Relaxed structures: Pm-3m LaB6(111) on P63/mmc Ti3Al(0001)

1 cell of LaB6(111) on 1 of Ti3Al(0001), with [01-1] along [11-20]; the film is strained by −2.1% and −2.1% in the plane and +1.4% along its normal. The learned potential PET-MAD placed the film on the substrate, for up to three pairs of terminations. DFT then relaxed up to 6 Å on each side of the interface, with the rest of the substrate held and the rest of the film rigid, and the same atoms of each slab alone.

The interface (5 Al, 30 B, 5 La and 15 Ti atoms), relaxed in r2SCAN+rVV10:
55
Lattice="5.7405 0 0 -2.8702 4.9714 0 0 0 35.84" pbc="T T F"
Al -0.004 3.312 7.01
Ti 1.517 0.874 7.116
Ti 4.214 0.877 7.109
Ti 2.867 3.208 7.113
Ti 0.002 1.684 9.339
Ti -1.413 4.133 9.341
Ti 1.416 4.131 9.338
Al 2.871 1.658 9.395
Ti 1.465 0.846 11.68
Ti 4.276 0.846 11.68
Al 0 3.314 11.68
Ti 2.87 3.28 11.68
Ti 1.427 4.137 13.89
Ti 0.051 1.698 14.025
Al 2.893 1.669 13.958
Ti -1.372 4.165 14.025
Ti 4.3 0.796 16.147
Ti 2.838 3.324 16.144
Al 0.036 3.334 16.253
Ti 1.496 0.863 17.071
B 1.492 3.118 18.066
B 0.578 4.702 18.065
B 2.359 4.674 18.063
La -1.431 2.483 18.927
B 0.551 0.315 19.228
B 2.344 0.31 19.223
B 1.443 1.873 19.225
B 0.578 1.335 20.671
B 2.316 1.336 20.671
B -1.418 4.799 20.671
La 1.45 4.147 21.088
B -0.549 1.98 21.693
B 3.441 1.986 21.689
B -1.419 3.5 21.691
B 4.31 1.479 23.118
B -0.547 2.984 23.122
B 3.451 2.998 23.118
La 1.447 0.83 23.627
B 4.3 0.163 24.112
B 0.599 3.631 24.113
B 2.315 3.667 24.11
B 1.451 3.142 25.564
B 0.578 4.64 25.564
B 2.312 4.647 25.566
La -1.418 2.488 26.038
B 0.586 0.335 26.566
B 2.306 0.331 26.563
B 1.45 1.821 26.564
B 0.603 1.32 28.047
B 2.3 1.32 28.042
B -1.422 4.82 28.043
La 1.448 4.138 28.403
B -0.62 2.028 28.831
B 3.522 2.023 28.827
B -1.42 3.412 28.834

The strained slab of Pm-3m LaB6(111) alone (30 B and 5 La atoms), relaxed in r2SCAN+rVV10:
35
Lattice="5.7405 0 0 -2.8702 4.9714 0 0 0 24" pbc="T T F"
B 1.432 3.215 6.735
B 0.631 4.607 6.738
B 2.236 4.604 6.735
La 4.304 2.484 7.212
B 0.57 0.329 7.577
B 2.297 0.33 7.581
B 1.431 1.825 7.577
B 0.559 1.33 9.035
B 2.303 1.335 9.034
B -1.436 4.793 9.034
La 1.433 4.143 9.585
B -0.564 1.976 10.062
B 3.426 1.983 10.062
B -1.434 3.496 10.061
B 4.297 1.475 11.495
B -0.558 2.982 11.495
B 3.436 2.995 11.495
La 1.435 0.827 12.014
B 4.287 0.16 12.499
B 0.587 3.628 12.5
B 2.303 3.664 12.497
B 1.438 3.139 13.951
B 0.565 4.637 13.95
B 2.3 4.644 13.952
La -1.431 2.485 14.425
B 2.293 0.328 14.949
B 0.573 0.333 14.952
B 1.438 1.818 14.951
B 0.59 1.317 16.434
B 2.287 1.317 16.429
B -1.435 4.817 16.43
La 1.435 4.136 16.79
B -0.632 2.025 17.217
B 3.509 2.02 17.214
B -1.433 3.409 17.22
